Relaxed structures: Pm-3m YMg(100) on Pnma Sr2Si(001)

6 cells of YMg(100) on 2 of Sr2Si(001), with [011] along [010]; the film is strained by +0.3% and −4.8% in the plane and +3.4% along its normal. The learned potential PET-MAD placed the film on the substrate, for up to three pairs of terminations. DFT then relaxed up to 6 Å on each side of the interface, with the rest of the substrate held and the rest of the film rigid, and the same atoms of each slab alone.

The interface (24 Mg, 20 Si, 40 Sr and 24 Y atoms), relaxed in r2SCAN+rVV10:
108
Lattice="5.1204 0 0 0 16.1815 0 0 0 51.84" pbc="T T F"
Sr 3.841 3.73 6.723
Sr 3.841 11.821 6.723
Sr 1.273 7.057 7.355
Sr 1.273 15.148 7.355
Si 1.279 2.076 7.503
Si 1.279 10.166 7.503
Sr 3.838 1.156 9.091
Si 3.834 6.065 9.144
Sr 3.838 9.247 9.091
Si 3.834 14.156 9.144
Sr 1.278 4.011 9.935
Sr 1.278 12.102 9.935
Sr 1.283 8.001 11.387
Sr 1.283 16.092 11.387
Si 3.84 2.051 12.095
Si 3.84 10.142 12.095
Sr 3.84 5.275 12.332
Sr 3.84 13.366 12.332
Sr 1.28 2.816 13.821
Sr 1.28 10.907 13.821
Si 1.28 6.04 14.058
Si 1.28 14.13 14.058
Sr 3.84 0.155 14.753
Sr 3.84 8.246 14.753
Sr 3.84 4.2 16.18
Sr 3.84 12.291 16.18
Si 1.28 1.994 16.875
Si 1.28 10.085 16.875
Sr 1.28 6.861 17.112
Sr 1.28 14.952 17.112
Sr 3.84 1.23 18.601
Sr 3.84 9.32 18.601
Si 3.84 6.096 18.838
Si 3.84 14.187 18.838
Sr 1.28 3.891 19.533
Sr 1.28 11.981 19.533
Sr 1.28 7.936 20.96
Sr 1.28 16.027 20.96
Si 3.84 2.051 21.655
Si 3.84 10.142 21.655
Sr 3.84 5.275 21.892
Sr 3.84 13.366 21.892
Sr 1.28 2.816 23.381
Sr 1.28 10.907 23.381
Si 1.28 6.04 23.618
Si 1.28 14.13 23.618
Sr 3.84 8.306 24.256
Sr 3.841 0.094 24.534
Sr 3.838 4.238 25.523
Sr 3.838 12.413 25.729
Si 1.275 9.935 26.283
Si 1.276 1.999 26.455
Sr 1.277 6.891 26.575
Sr 3.835 9.017 28.193
Sr 1.276 15.344 28.248
Sr 3.835 1.908 28.319
Si 3.836 5.926 28.35
Sr 1.276 4.316 28.804
Sr 1.275 11.534 28.837
Si 3.834 13.261 29.852
Y 1.273 7.851 31.092
Y 3.834 5.159 31.227
Y 3.834 15.794 31.433
Y 1.274 2.187 31.591
Y 3.834 10.684 31.567
Y 1.274 13.35 31.625
Mg 1.274 5.111 33.169
Mg 3.833 7.83 33.197
Mg 3.834 2.438 33.407
Mg 1.273 10.477 33.366
Mg 1.273 15.882 33.52
Mg 3.834 13.241 33.553
Y 3.834 5.129 35.239
Y 1.273 7.79 35.202
Y 1.273 2.469 35.323
Y 3.834 10.48 35.319
Y 1.273 13.156 35.347
Y 3.834 15.935 35.31
Mg 3.834 2.417 37.257
Mg 1.273 5.114 37.257
Mg 3.834 7.811 37.257
Mg 1.273 10.508 37.257
Mg 3.834 13.205 37.257
Mg 1.273 15.902 37.257
Y 1.273 2.417 39.222
Y 3.834 5.114 39.222
Y 1.273 7.811 39.222
Y 3.834 10.508 39.222
Y 1.273 13.205 39.222
Y 3.834 15.902 39.222
Mg 3.836 2.417 41.165
Mg 1.275 5.114 41.165
Mg 3.836 7.811 41.165
Mg 1.275 10.508 41.165
Mg 3.836 13.205 41.165
Mg 1.275 15.902 41.165
Y 1.274 2.415 43.137
Y 3.834 5.112 43.137
Y 1.274 7.809 43.137
Y 3.834 10.506 43.137
Y 1.274 13.203 43.137
Y 3.834 15.9 43.137
Mg 3.836 2.415 45.146
Mg 1.275 5.112 45.146
Mg 3.836 7.809 45.146
Mg 1.275 10.506 45.146
Mg 3.836 13.203 45.146
Mg 1.275 15.9 45.146

The strained slab of Pm-3m YMg(100) alone (24 Mg and 24 Y atoms), relaxed in r2SCAN+rVV10:
48
Lattice="5.1204 0 0 0 16.1815 0 0 0 26.88" pbc="T T F"
Y 1.272 2.384 6.631
Y 3.833 5.081 6.631
Y 1.272 7.777 6.631
Y 3.833 10.474 6.631
Y 1.272 13.171 6.631
Y 3.833 15.868 6.631
Mg 3.833 2.383 8.497
Mg 1.272 5.08 8.497
Mg 3.833 7.777 8.497
Mg 1.272 10.474 8.497
Mg 3.833 13.171 8.497
Mg 1.272 15.868 8.497
Y 1.272 2.383 10.423
Y 3.833 5.08 10.423
Y 1.272 7.777 10.423
Y 3.833 10.474 10.423
Y 1.272 13.171 10.423
Y 3.833 15.868 10.423
Mg 3.832 2.383 12.399
Mg 1.272 5.08 12.399
Mg 3.832 7.777 12.399
Mg 1.272 10.474 12.399
Mg 3.832 13.171 12.399
Mg 1.272 15.868 12.399
Y 1.272 2.383 14.364
Y 3.832 5.08 14.364
Y 1.272 7.777 14.364
Y 3.832 10.474 14.364
Y 1.272 13.171 14.364
Y 3.832 15.868 14.364
Mg 3.834 2.383 16.307
Mg 1.274 5.08 16.307
Mg 3.834 7.777 16.307
Mg 1.274 10.474 16.307
Mg 3.834 13.171 16.307
Mg 1.274 15.868 16.307
Y 1.273 2.381 18.279
Y 3.833 5.078 18.279
Y 1.273 7.775 18.279
Y 3.833 10.472 18.279
Y 1.273 13.169 18.279
Y 3.833 15.866 18.279
Mg 3.834 2.381 20.288
Mg 1.274 5.078 20.288
Mg 3.834 7.775 20.288
Mg 1.274 10.472 20.288
Mg 3.834 13.169 20.288
Mg 1.274 15.866 20.288

The interface (24 Mg, 20 Si, 40 Sr and 24 Y atoms), relaxed in r2SCAN+rVV10:
108
Lattice="5.1204 0 0 0 16.1815 0 0 0 51.2" pbc="T T F"
Sr 3.841 3.73 6.58
Sr 3.841 11.821 6.58
Sr 1.273 7.057 7.212
Sr 1.273 15.148 7.212
Si 1.279 2.076 7.361
Si 1.279 10.166 7.361
Sr 3.838 1.156 8.948
Sr 3.838 9.247 8.948
Si 3.834 6.065 9.001
Si 3.834 14.156 9.001
Sr 1.278 4.011 9.792
Sr 1.278 12.102 9.792
Sr 1.283 8.001 11.244
Sr 1.283 16.092 11.244
Si 3.84 2.051 11.952
Si 3.84 10.142 11.952
Sr 3.84 5.275 12.189
Sr 3.84 13.366 12.189
Sr 1.28 2.816 13.678
Sr 1.28 10.907 13.678
Si 1.28 6.04 13.915
Si 1.28 14.13 13.915
Sr 3.84 0.155 14.61
Sr 3.84 8.246 14.61
Sr 3.84 4.2 16.037
Sr 3.84 12.291 16.037
Si 1.28 1.994 16.732
Si 1.28 10.085 16.732
Sr 1.28 6.861 16.969
Sr 1.28 14.952 16.969
Sr 3.84 1.23 18.458
Sr 3.84 9.32 18.458
Si 3.84 6.096 18.695
Si 3.84 14.187 18.695
Sr 1.28 3.891 19.39
Sr 1.28 11.981 19.39
Sr 1.28 7.936 20.817
Sr 1.28 16.027 20.817
Si 3.84 2.051 21.512
Si 3.84 10.142 21.512
Sr 3.84 5.275 21.749
Sr 3.84 13.366 21.749
Sr 1.28 2.816 23.238
Sr 1.28 10.907 23.238
Si 1.28 6.04 23.475
Si 1.28 14.13 23.475
Sr 3.841 0.145 24.143
Sr 3.838 8.229 24.175
Sr 3.834 12.198 25.4
Sr 3.826 4.067 25.824
Si 1.267 10.016 26.241
Si 1.262 2.037 26.375
Sr 1.271 15.047 26.411
Sr 1.269 6.851 26.609
Si 3.829 13.961 27.847
Sr 3.825 9.485 28.109
Sr 3.823 0.854 28.197
Si 3.823 6.128 28.638
Sr 1.267 12.377 28.693
Sr 1.257 3.672 29.236
Mg 1.243 6.837 30.06
Mg 3.819 13.934 30.524
Mg 1.245 9.93 30.993
Mg 1.251 15.995 30.966
Mg 3.803 7.93 31.063
Mg 3.808 2 31.245
Y 3.807 5.03 32.555
Y 3.806 10.612 32.848
Y 1.247 13.168 32.877
Y 1.247 2.316 33.051
Y 1.244 7.729 33.164
Y 3.807 15.74 33.158
Mg 3.807 2.417 34.893
Mg 1.245 5.002 34.9
Mg 3.805 7.726 34.931
Mg 1.245 10.482 34.887
Mg 3.807 13.088 34.969
Mg 1.246 15.807 34.984
Y 1.246 2.342 36.879
Y 3.806 5.039 36.879
Y 1.246 7.736 36.879
Y 3.806 10.432 36.879
Y 1.246 13.129 36.879
Y 3.806 15.826 36.879
Mg 3.806 2.342 38.844
Mg 1.246 5.039 38.844
Mg 3.806 7.736 38.844
Mg 1.246 10.432 38.844
Mg 3.806 13.129 38.844
Mg 1.246 15.826 38.844
Y 1.243 2.343 40.797
Y 3.803 5.04 40.797
Y 1.243 7.737 40.797
Y 3.803 10.434 40.797
Y 1.243 13.13 40.797
Y 3.803 15.827 40.797
Mg 3.807 2.344 42.754
Mg 1.246 5.041 42.754
Mg 3.807 7.738 42.754
Mg 1.246 10.435 42.754
Mg 3.807 13.132 42.754
Mg 1.246 15.829 42.754
Y 1.246 2.342 44.652
Y 3.807 5.039 44.652
Y 1.246 7.736 44.652
Y 3.807 10.433 44.652
Y 1.246 13.129 44.652
Y 3.807 15.826 44.652

The strained slab of Pm-3m YMg(100) alone (24 Mg and 24 Y atoms), relaxed in r2SCAN+rVV10:
48
Lattice="5.1204 0 0 0 16.1815 0 0 0 26.88" pbc="T T F"
Mg 3.8 2.36 6.542
Mg 1.24 5.056 6.542
Mg 3.8 7.753 6.542
Mg 1.24 10.45 6.542
Mg 3.8 13.147 6.542
Mg 1.24 15.844 6.542
Y 1.24 2.36 8.606
Y 3.8 5.057 8.606
Y 1.24 7.754 8.606
Y 3.8 10.45 8.606
Y 1.24 13.147 8.606
Y 3.8 15.844 8.606
Mg 3.799 2.36 10.572
Mg 1.239 5.057 10.572
Mg 3.799 7.754 10.572
Mg 1.239 10.451 10.572
Mg 3.799 13.148 10.572
Mg 1.239 15.845 10.572
Y 1.239 2.36 12.515
Y 3.799 5.057 12.515
Y 1.239 7.754 12.515
Y 3.799 10.451 12.515
Y 1.239 13.148 12.515
Y 3.799 15.845 12.515
Mg 3.799 2.36 14.481
Mg 1.239 5.057 14.481
Mg 3.799 7.754 14.481
Mg 1.239 10.451 14.481
Mg 3.799 13.148 14.481
Mg 1.239 15.845 14.481
Y 1.236 2.361 16.433
Y 3.797 5.058 16.433
Y 1.236 7.755 16.433
Y 3.797 10.452 16.433
Y 1.236 13.149 16.433
Y 3.797 15.846 16.433
Mg 3.8 2.362 18.391
Mg 1.24 5.059 18.391
Mg 3.8 7.756 18.391
Mg 1.24 10.453 18.391
Mg 3.8 13.15 18.391
Mg 1.24 15.847 18.391
Y 1.24 2.36 20.289
Y 3.8 5.057 20.289
Y 1.24 7.754 20.289
Y 3.8 10.451 20.289
Y 1.24 13.148 20.289
Y 3.8 15.845 20.289
